Relaxed structures from a DFT study of interstitial Mg at the threading screw (c-type) dislocation in GaN (P63mc)

They can include metastable forms and reference structures, such as a clean host or a free molecule. Learned potentials proposed many of the starting structures, and made any amorphous part.

The defect in the dipole's cell (Ga336MgN336, charge -1, net moment 0.7 μB), relaxed in r2SCAN:
673
Lattice="17.5781 -19.2567 2.5678 20.6375 19.2567 -2.5087 0 0 10.3674" pbc="T T T"
N 15.409 13.278 -1.397
N 16.974 10.528 -1.341
N 23.314 10.567 -1.303
N 24.903 13.325 -1.289
N 20.142 10.553 -1.243
N 18.561 13.309 -1.188
N 21.732 13.323 -1.159
N 23.31 16.089 -0.987
Ga 13.747 8.701 -0.92
Ga 26.521 8.724 -0.885
N 20.146 16.079 -0.944
Ga 15.354 11.442 -0.802
Ga 15.336 5.953 -0.661
Ga 24.903 5.999 -0.678
Ga 16.939 8.702 -0.685
Ga 23.321 8.734 -0.667
Ga 24.928 11.474 -0.73
Ga 20.13 8.72 -0.598
Ga 18.538 11.459 -0.618
Ga 21.732 11.472 -0.596
Ga 16.948 14.204 -0.571
Ga 18.53 5.967 -0.512
Ga 21.718 5.982 -0.515
Ga 20.138 14.21 -0.458
Ga 23.33 14.219 -0.506
Ga 23.297 3.244 -0.36
Ga 16.936 3.217 -0.331
Ga 20.12 3.23 -0.285
N 4.264 3.244 -0.25
Ga 18.554 16.955 -0.238
Ga 21.727 16.962 -0.22
Ga 12.191 0.464 0.019
Ga 15.366 0.469 -0.011
Ga 18.536 0.472 -0.003
Ga 21.683 0.483 0
N 32.94 3.316 0.022
N 7.502 3.233 0.055
N 9.265 0.389 0.231
Ga 2.654 2.288 0.236
Ga 23.358 -2.273 0.357
Ga 5.84 2.286 0.353
Ga 34.519 2.259 0.416
N 28.28 -3.16 0.482
Ga 13.816 -2.284 0.479
N 9.054 5.954 0.498
N 31.235 5.95 0.504
Ga 26.551 -2.285 0.586
N 29.632 3.143 0.653
N 10.618 8.706 0.69
N 29.657 8.728 0.743
Ga 24.964 -5.034 0.771
N 8.949 -3.151 0.776
N 10.739 3.219 0.803
N 7.433 -5.931 0.922
Ga 12.239 -5.025 0.908
Ga 10.632 -2.244 0.937
Mg 29.756 0.748 0.861
Ga 9.054 2.386 0.869
Ga 31.441 2.76 0.95
Ga 7.4 5.034 0.87
Ga 32.953 5.135 0.882
N 28.046 5.969 0.931
N 12.218 5.949 0.967
N 13.789 8.701 1.035
Ga 10.649 -7.774 1.145
Ga 26.566 -7.783 1.073
N 31.472 -3.226 1.144
Ga 8.986 7.782 1.146
N 26.483 8.735 1.072
Ga 28.157 -4.994 1.175
N 15.394 11.435 1.151
N 24.9 11.498 1.226
N 5.823 -3.169 1.318
N 26.348 3.306 1.324
Ga 29.666 5.024 1.331
N 15.362 5.926 1.295
N 24.854 6.006 1.276
N 16.959 8.689 1.268
N 23.295 8.742 1.286
N 18.552 11.468 1.335
Ga 29.739 -7.789 1.442
Ga 9.064 -4.988 1.365
N 13.79 3.141 1.435
Ga 10.582 5.027 1.387
N 18.535 5.94 1.442
N 21.702 5.964 1.438
N 20.127 8.715 1.354
N 21.721 11.488 1.357
N 16.98 14.226 1.383
N 23.314 14.253 1.448
Ga 7.479 -7.775 1.501
N 34.566 -3.179 1.526
N 27.764 0.572 1.477
Ga 12.161 7.791 1.532
N 20.142 14.239 1.496
Ga 29.914 -2.248 1.64
N 16.95 3.172 1.625
N 23.259 3.21 1.595
Ga 28.112 7.81 1.551
Ga 13.753 10.541 1.642
Ga 31.359 -5.067 1.679
N 7.172 -0.376 1.663
N 20.114 3.19 1.669
Ga 26.523 10.569 1.72
N 18.561 16.997 1.718
N 21.726 17.002 1.735
Ga 5.882 -5.035 1.787
N 4.188 -0.394 1.808
N 33.139 -0.357 1.849
Ga 26.472 5.131 1.831
Ga 15.34 7.787 1.836
Ga 15.374 13.25 1.84
Ga 7.404 -2.256 1.89
N 1.075 -0.412 1.857
N 36.179 -0.413 1.923
N 15.393 0.398 1.944
N 24.837 0.431 1.922
Ga 13.744 5.031 1.865
Ga 24.908 7.842 1.852
Ga 16.95 10.527 1.891
Ga 23.327 10.573 1.929
Ga 24.933 13.319 1.94
N 12.241 0.291 1.975
N 18.551 0.423 1.952
N 21.705 0.433 1.955
Ga 27.804 2.324 1.965
Ga 18.536 7.795 1.995
Ga 21.724 7.817 2
Ga 20.136 10.553 1.988
Ga 18.545 13.29 2.042
Ga 12.221 2.222 2.051
Ga 16.935 5.046 2.094
Ga 23.305 5.079 2.078
Ga 21.736 13.307 2.072
Ga 4.263 -2.282 2.191
N 20.182 -2.326 2.249
Ga 32.966 -2.265 2.15
N 30.323 -0.478 2.183
N 2.645 2.353 2.192
Ga 20.124 5.059 2.157
Ga 23.332 16.056 2.241
N 15.44 -16.019 2.326
N 18.638 -16.017 2.257
N 16.999 -2.336 2.272
N 23.37 -2.327 2.315
Ga 8.81 0.346 2.307
Ga 15.364 2.291 2.314
Ga 24.84 2.328 2.257
N 5.819 2.38 2.302
Ga 20.138 16.042 2.285
N 13.827 -2.362 2.43
Ga 18.535 2.303 2.39
Ga 21.702 2.314 2.383
N 34.505 2.363 2.379
N 17.027 -13.279 2.511
N 20.228 -13.28 2.512
N 18.604 -5.07 2.478
N 21.796 -5.068 2.522
N 18.619 -10.543 2.608
N 17.014 -7.806 2.629
N 20.211 -7.807 2.612
N 15.411 -5.081 2.582
N 26.592 -2.332 2.552
Ga 26.494 -0.393 2.639
Ga 2.636 0.463 2.595
Ga 5.734 0.474 2.586
N 23.433 -13.287 2.689
N 13.85 -13.239 2.662
N 15.424 -10.532 2.689
N 21.82 -10.545 2.682
N 23.407 -7.805 2.748
N 24.99 -5.058 2.724
Ga 16.98 -0.453 2.695
Ga 20.138 -0.446 2.692
Ga 23.292 -0.438 2.705
Ga 34.644 0.455 2.711
Ga 37.73 0.457 2.679
Ga 17.051 -16.974 2.814
N 13.811 -7.816 2.798
Ga 13.832 -0.459 2.751
Ga 31.738 0.552 2.815
N 8.969 2.271 2.824
N 31.335 2.46 2.793
N 7.428 5.062 2.823
N 32.889 5.114 2.834
N 25.016 -10.553 2.911
N 12.203 -10.54 2.921
N 12.228 -5.093 2.86
N 10.676 -2.423 2.897
N 26.593 -7.811 3.027
Ga 18.598 -3.201 2.97
Ga 21.775 -3.195 2.998
Ga 4.221 3.216 2.978
Ga 15.453 -14.217 3.141
Ga 18.629 -14.217 3.066
Ga 21.806 -14.219 3.148
N 10.609 -7.774 3.103
N 28.175 -5.09 3.127
Ga 15.432 -3.211 3.063
Ga 10.716 -0.537 3.107
N 9.032 7.769 3.103
Ga 17.03 -11.462 3.244
Ga 20.21 -11.462 3.241
Ga 17.022 -5.956 3.202
Ga 20.198 -5.952 3.176
Ga 24.964 -3.165 3.152
Ga 15.438 -8.705 3.346
Ga 18.615 -8.708 3.256
Ga 21.795 -8.707 3.319
Ga 23.376 -5.945 3.3
N 9.01 -4.994 3.325
Ga 7.386 3.182 3.27
Ga 32.993 3.26 3.337
N 10.628 4.975 3.348
N 29.637 5.024 3.286
Ga 23.387 -11.467 3.4
Ga 13.855 -11.43 3.401
N 29.782 -7.797 3.398
Ga 13.848 -5.974 3.384
Ga 12.297 -3.242 3.364
Ga 24.968 -8.716 3.531
N 7.435 -7.756 3.459
N 12.203 7.756 3.49
N 28.069 7.792 3.509
Ga 12.238 -8.704 3.576
Ga 26.536 -5.964 3.59
N 31.427 -5.107 3.628
N 29.858 -2.587 3.553
N 13.79 10.531 3.598
Ga 10.649 -11.466 3.695
Ga 10.654 -5.936 3.729
N 5.848 -4.982 3.745
Ga 28.129 -3.26 3.687
Ga 8.983 5.93 3.723
Ga 31.294 5.945 3.719
N 26.489 10.564 3.675
N 7.433 -2.172 3.849
N 13.791 4.989 3.822
N 26.447 5.065 3.784
N 15.373 7.768 3.792
N 24.887 7.817 3.806
N 16.967 10.537 3.844
N 15.383 13.299 3.792
Ga 9.064 -8.696 3.907
Ga 28.147 -8.71 3.863
N 27.938 2.284 3.857
Ga 29.632 3.2 3.919
N 18.548 7.783 3.948
Ga 10.572 8.703 3.918
N 20.139 10.556 3.941
N 23.311 10.57 3.882
N 24.9 13.328 3.895
Ga 29.742 -5.959 4.022
Ga 9.081 -3.168 3.982
Ga 29.817 -0.676 4.006
N 12.239 2.177 3.996
Ga 10.565 3.141 3.997
N 16.957 5.016 4.048
N 23.29 5.049 4.032
N 21.718 7.802 3.953
Ga 29.703 8.717 3.972
N 18.553 13.313 3.995
N 21.726 13.327 4.026
Ga 7.48 -5.932 4.15
N 32.986 -2.255 4.101
N 4.264 -2.233 4.147
N 20.127 5.032 4.11
N 24.841 2.294 4.208
Ga 12.152 5.937 4.196
Ga 28.105 5.968 4.174
N 20.127 16.085 4.241
N 23.302 16.092 4.197
N 15.372 2.248 4.267
N 18.54 2.267 4.344
N 21.701 2.278 4.337
Ga 13.747 8.704 4.263
Ga 26.52 8.728 4.301
Ga 31.394 -3.32 4.39
Ga 15.345 11.454 4.382
Ga 5.903 -3.178 4.544
N 2.667 0.504 4.547
N 5.861 0.537 4.518
Ga 15.336 5.954 4.523
Ga 24.902 6.001 4.512
Ga 16.936 8.706 4.499
Ga 23.32 8.736 4.519
Ga 24.926 11.476 4.455
N 16.958 -0.492 4.648
N 20.131 -0.484 4.645
N 26.382 -0.476 4.629
N 37.709 0.497 4.632
Ga 26.456 3.271 4.586
Ga 20.128 8.722 4.586
Ga 18.535 11.462 4.566
Ga 21.729 11.474 4.589
Ga 16.938 14.207 4.61
Ga 34.527 -3.226 4.741
N 13.766 -0.511 4.706
N 23.279 -0.484 4.656
N 31.392 0.463 4.744
N 34.55 0.49 4.667
Ga 13.735 3.203 4.658
Ga 18.529 5.968 4.672
Ga 21.717 5.985 4.669
Ga 20.131 14.214 4.727
Ga 23.326 14.221 4.678
N 17.048 -16.911 4.771
Ga 28.027 0.452 4.842
Ga 23.294 3.249 4.832
N 18.583 -3.228 4.924
Ga 7.513 -0.406 4.904
N 4.265 3.244 4.934
Ga 16.938 3.217 4.854
Ga 20.121 3.229 4.9
N 18.624 -14.168 5.02
N 15.382 -3.234 5.019
N 21.781 -3.227 4.955
Ga 4.275 -0.451 5.045
Ga 18.525 16.953 4.951
Ga 21.714 16.963 4.965
N 15.432 -14.162 5.096
N 21.813 -14.164 5.101
N 20.201 -5.964 5.129
N 24.982 -3.229 5.114
Ga 1.085 -0.463 5.092
Ga 32.952 -0.507 5.139
N 10.463 -0.408 5.087
Ga 24.859 0.509 5.118
N 17.017 -11.432 5.197
N 20.215 -11.434 5.194
N 18.609 -8.699 5.209
N 16.999 -5.964 5.155
Ga 36.13 -0.479 5.167
Ga 12.192 0.464 5.203
Ga 15.37 0.47 5.173
Ga 18.546 0.473 5.182
Ga 21.711 0.483 5.183
N 7.502 3.233 5.24
N 15.408 -8.695 5.299
N 21.811 -8.704 5.272
N 13.791 -5.964 5.34
N 23.404 -5.968 5.256
N 12.161 -3.209 5.326
N 32.872 3.235 5.264
N 13.82 -11.42 5.354
N 23.413 -11.448 5.354
N 9.265 0.388 5.417
Ga 2.654 2.289 5.421
Ga 18.636 -16.042 5.488
N 12.199 -8.701 5.532
N 25.009 -8.721 5.488
Ga 16.994 -2.283 5.501
Ga 20.176 -2.278 5.478
Ga 23.358 -2.266 5.544
Ga 5.84 2.287 5.537
Ga 15.474 -16.039 5.553
N 26.601 -5.969 5.551
Ga 34.514 2.261 5.607
Ga 17.038 -13.288 5.743
Ga 20.211 -13.29 5.743
N 10.611 -11.464 5.651
N 10.589 -5.938 5.688
Ga 18.603 -5.032 5.709
N 28.206 -3.205 5.652
Ga 13.817 -2.283 5.663
Ga 26.534 -2.265 5.744
N 9.054 5.953 5.682
N 31.239 5.957 5.676
Ga 18.618 -10.537 5.839
N 28.195 -8.726 5.821
Ga 20.203 -7.784 5.843
Ga 15.42 -5.037 5.813
Ga 21.786 -5.029 5.752
Ga 13.874 -13.267 5.91
Ga 23.386 -13.299 5.917
Ga 15.44 -10.53 5.924
Ga 21.798 -10.54 5.912
N 9.021 -8.703 5.863
Ga 17.021 -7.784 5.862
Ga 31.305 2.208 5.858
N 29.619 3.182 5.863
N 10.619 8.704 5.874
N 29.659 8.723 5.928
Ga 13.832 -7.789 6.029
Ga 23.385 -7.787 5.977
N 29.786 -5.952 5.982
Ga 24.964 -5.023 5.951
N 8.947 -3.149 5.961
N 10.739 3.218 5.987
Ga 24.979 -10.553 6.14
Ga 12.242 -10.542 6.148
N 7.431 -5.929 6.106
Ga 12.239 -5.023 6.093
Ga 10.632 -2.244 6.121
Ga 9.055 2.385 6.053
Ga 7.4 5.033 6.054
Ga 32.895 5.036 6.065
N 28.073 5.95 6.128
N 12.219 5.948 6.151
N 13.791 8.699 6.219
Ga 10.649 -7.772 6.33
Ga 26.559 -7.788 6.256
N 31.39 -3.173 6.321
Ga 8.986 7.781 6.329
N 26.488 8.725 6.256
N 15.391 11.44 6.334
Ga 28.13 -5.018 6.36
N 24.902 11.493 6.41
Ga 9.063 -4.987 6.549
N 5.819 -3.167 6.502
N 26.467 3.177 6.526
Ga 29.721 4.998 6.518
N 15.365 5.924 6.479
N 24.891 5.96 6.464
N 16.96 8.69 6.452
N 20.133 8.71 6.539
N 23.308 8.725 6.472
N 18.555 11.464 6.518
N 21.726 11.482 6.541
Ga 29.737 -7.786 6.622
N 13.793 3.141 6.619
Ga 10.582 5.027 6.571
N 18.541 5.938 6.626
N 21.717 5.952 6.623
N 16.986 14.221 6.563
N 23.315 14.251 6.632
Ga 7.478 -7.773 6.686
N 34.533 -3.174 6.699
Ga 29.701 -2.254 6.651
Ga 12.162 7.79 6.716
Ga 28.116 7.793 6.735
N 20.144 14.238 6.68
N 7.168 -0.375 6.848
N 28.197 0.341 6.825
N 16.957 3.17 6.81
N 23.307 3.187 6.787
Ga 13.756 10.538 6.827
Ga 31.325 -5.036 6.864
N 20.131 3.184 6.854
Ga 26.524 10.561 6.903
N 18.557 16.996 6.904
N 21.726 17.002 6.918
Ga 5.88 -5.033 6.971
N 1.045 -0.41 7.045
N 4.178 -0.393 6.993
Ga 28.109 2.28 6.996
Ga 13.745 5.03 7.049
Ga 26.517 5.056 7.001
Ga 15.342 7.786 7.02
Ga 24.924 7.814 7.033
Ga 15.372 13.259 7.019
Ga 7.401 -2.255 7.075
N 32.921 -0.395 7.089
N 36.098 -0.413 7.12
N 15.399 0.397 7.127
N 18.564 0.421 7.136
N 21.738 0.427 7.137
N 24.919 0.411 7.079
Ga 16.95 10.529 7.074
Ga 23.332 10.562 7.112
Ga 24.933 13.315 7.123
N 29.484 -0.321 7.173
N 12.243 0.291 7.158
Ga 12.223 2.221 7.235
Ga 18.538 7.794 7.178
Ga 21.731 7.808 7.184
Ga 20.139 10.549 7.172
Ga 18.547 13.287 7.226
Ga 32.913 -2.314 7.347
Ga 16.939 5.045 7.277
Ga 20.132 5.055 7.341
Ga 23.323 5.061 7.263
Ga 21.738 13.304 7.255
N 18.637 -16.016 7.442
Ga 4.257 -2.281 7.375
N 20.19 -2.327 7.433
Ga 24.912 2.303 7.447
N 2.638 2.352 7.376
Ga 23.332 16.055 7.424
N 15.437 -16.017 7.508
N 17.003 -2.337 7.455
N 23.389 -2.332 7.503
Ga 8.808 0.345 7.493
Ga 15.368 2.29 7.497
N 5.816 2.38 7.486
Ga 20.137 16.043 7.469
N 13.829 -2.362 7.614
Ga 18.545 2.302 7.574
Ga 21.726 2.309 7.566
N 34.483 2.343 7.559
N 17.021 -13.281 7.696
N 20.226 -13.28 7.697
N 18.605 -5.071 7.662
N 21.799 -5.068 7.706
N 26.617 -2.4 7.719
N 18.616 -10.544 7.792
N 17.012 -7.809 7.814
N 20.21 -7.807 7.796
N 15.412 -5.081 7.766
Ga 26.482 -0.495 7.825
Ga 2.619 0.462 7.779
Ga 5.728 0.474 7.77
N 13.816 -13.277 7.861
N 23.432 -13.288 7.873
N 15.415 -10.544 7.876
N 21.819 -10.546 7.865
N 23.407 -7.808 7.931
N 24.992 -5.069 7.906
Ga 13.835 -0.46 7.934
Ga 16.987 -0.453 7.877
Ga 20.154 -0.446 7.874
Ga 23.328 -0.441 7.888
Ga 34.511 0.437 7.891
Ga 31.361 0.467 7.885
Ga 37.68 0.453 7.861
N 31.275 2.363 7.874
Ga 17.05 -16.972 7.999
N 13.811 -7.817 7.982
N 12.228 -5.093 8.044
N 8.967 2.271 8.008
N 7.427 5.062 8.007
N 32.864 5.081 8.016
N 25.016 -10.554 8.095
N 12.203 -10.541 8.104
N 10.677 -2.423 8.08
N 26.594 -7.813 8.212
Ga 15.434 -3.211 8.247
Ga 18.602 -3.201 8.154
Ga 21.783 -3.194 8.183
Ga 4.217 3.214 8.162
Ga 15.442 -14.22 8.328
Ga 18.625 -14.217 8.251
Ga 21.805 -14.218 8.332
N 10.609 -7.776 8.287
N 28.184 -5.106 8.319
Ga 10.716 -0.536 8.29
N 9.032 7.769 8.287
Ga 17.027 -11.464 8.428
Ga 20.208 -11.463 8.425
Ga 18.614 -8.709 8.441
Ga 17.022 -5.958 8.385
Ga 20.199 -5.952 8.359
Ga 24.977 -3.183 8.354
Ga 32.904 3.192 8.415
Ga 15.433 -8.713 8.53
Ga 21.794 -8.708 8.503
Ga 23.377 -5.949 8.484
N 9.011 -4.995 8.509
Ga 12.298 -3.242 8.547
Ga 7.384 3.182 8.453
N 10.627 4.974 8.532
N 29.646 4.999 8.483
Ga 13.84 -11.457 8.583
Ga 23.387 -11.468 8.584
N 7.435 -7.76 8.643
N 29.786 -7.804 8.58
Ga 13.849 -5.975 8.568
N 29.885 -2.551 8.597
Ga 24.968 -8.717 8.716
N 12.203 7.755 8.674
N 28.071 7.786 8.692
Ga 12.239 -8.707 8.76
Ga 26.538 -5.969 8.782
N 31.415 -5.088 8.813
N 13.792 10.528 8.783
Ga 10.653 -11.475 8.877
Ga 10.654 -5.938 8.913
N 5.849 -4.984 8.929
Ga 28.166 -3.286 8.879
Ga 8.982 5.929 8.907
Ga 31.292 5.931 8.903
N 26.491 10.56 8.858
Ga 28.149 -8.713 9.046
N 7.433 -2.173 9.033
N 27.945 2.278 8.956
N 13.791 4.988 9.006
N 26.446 5.058 8.952
N 15.374 7.766 8.975
N 24.889 7.812 8.986
Ga 9.064 -8.701 9.091
Ga 29.534 -0.78 9.137
Ga 29.692 3.142 9.054
N 18.55 7.78 9.131
N 21.72 7.799 9.136
Ga 10.572 8.703 9.102
Ga 29.75 -5.975 9.212
Ga 9.082 -3.169 9.165
N 12.237 2.177 9.179
Ga 10.564 3.141 9.18
N 16.957 5.015 9.231
N 23.292 5.043 9.215
Ga 29.703 8.712 9.152
Ga 7.48 -5.935 9.333
N 32.999 -2.288 9.288
N 4.264 -2.234 9.33
N 20.127 5.031 9.293
Ga 28.107 5.956 9.337
N 24.849 2.272 9.399
Ga 12.151 5.936 9.379
N 15.37 2.248 9.45
N 18.537 2.267 9.527
N 21.698 2.276 9.518
Ga 31.377 -3.293 9.571
Ga 5.903 -3.179 9.727
N 2.662 0.503 9.729
N 5.859 0.537 9.701
Ga 26.474 3.273 9.738
N 26.197 -0.604 9.758
N 16.952 -0.493 9.83
N 20.113 -0.487 9.825
N 23.231 -0.492 9.834
N 31.183 0.176 9.775
N 34.498 0.496 9.831
N 37.692 0.496 9.812
Ga 13.733 3.203 9.842
Ga 34.531 -3.236 9.936
N 13.764 -0.512 9.889
Ga 27.702 0.494 9.944
N 17.032 -16.915 9.954
N 18.581 -3.23 10.108
N 21.778 -3.232 10.138
Ga 7.513 -0.406 10.086
N 18.619 -14.172 10.204
N 15.381 -3.236 10.203
Ga 4.272 -0.451 10.226
N 15.424 -14.177 10.282
N 21.811 -14.165 10.285
N 16.998 -5.967 10.338
N 20.2 -5.967 10.313
N 24.986 -3.248 10.313
Ga 1.075 -0.462 10.271
Ga 32.876 -0.503 10.268
Ga 36.098 -0.471 10.336
N 10.463 -0.408 10.27
Ga 24.791 0.495 10.339
N 17.014 -11.438 10.381
N 20.213 -11.437 10.377
N 18.608 -8.702 10.393
N 23.403 -5.975 10.44
N 13.813 -11.435 10.536
N 23.413 -11.448 10.538
N 15.405 -8.701 10.482
N 21.81 -8.707 10.456
N 13.791 -5.966 10.524
N 12.161 -3.21 10.51
Ga 15.45 -16.056 10.737
Ga 18.625 -16.047 10.67
N 12.199 -8.706 10.717
N 25.012 -8.718 10.672
N 26.615 -5.959 10.74
Ga 16.992 -2.284 10.685
Ga 20.174 -2.28 10.66
N 10.611 -11.474 10.837
Ga 17.031 -13.296 10.925
Ga 20.207 -13.293 10.926
N 10.589 -5.94 10.872
Ga 18.602 -5.034 10.892
Ga 21.786 -5.033 10.935
Ga 18.615 -10.54 11.023
N 9.021 -8.706 11.047
N 28.198 -8.726 11.004
Ga 17.019 -7.787 11.044
Ga 20.202 -7.787 11.027
Ga 15.419 -5.039 10.996
Ga 13.853 -13.292 11.072
Ga 23.384 -13.299 11.1
Ga 15.433 -10.539 11.103
Ga 21.797 -10.542 11.096
Ga 13.831 -7.792 11.212
Ga 23.385 -7.79 11.162
N 29.8 -5.957 11.17
Ga 24.98 -10.552 11.324
Ga 12.24 -10.548 11.33
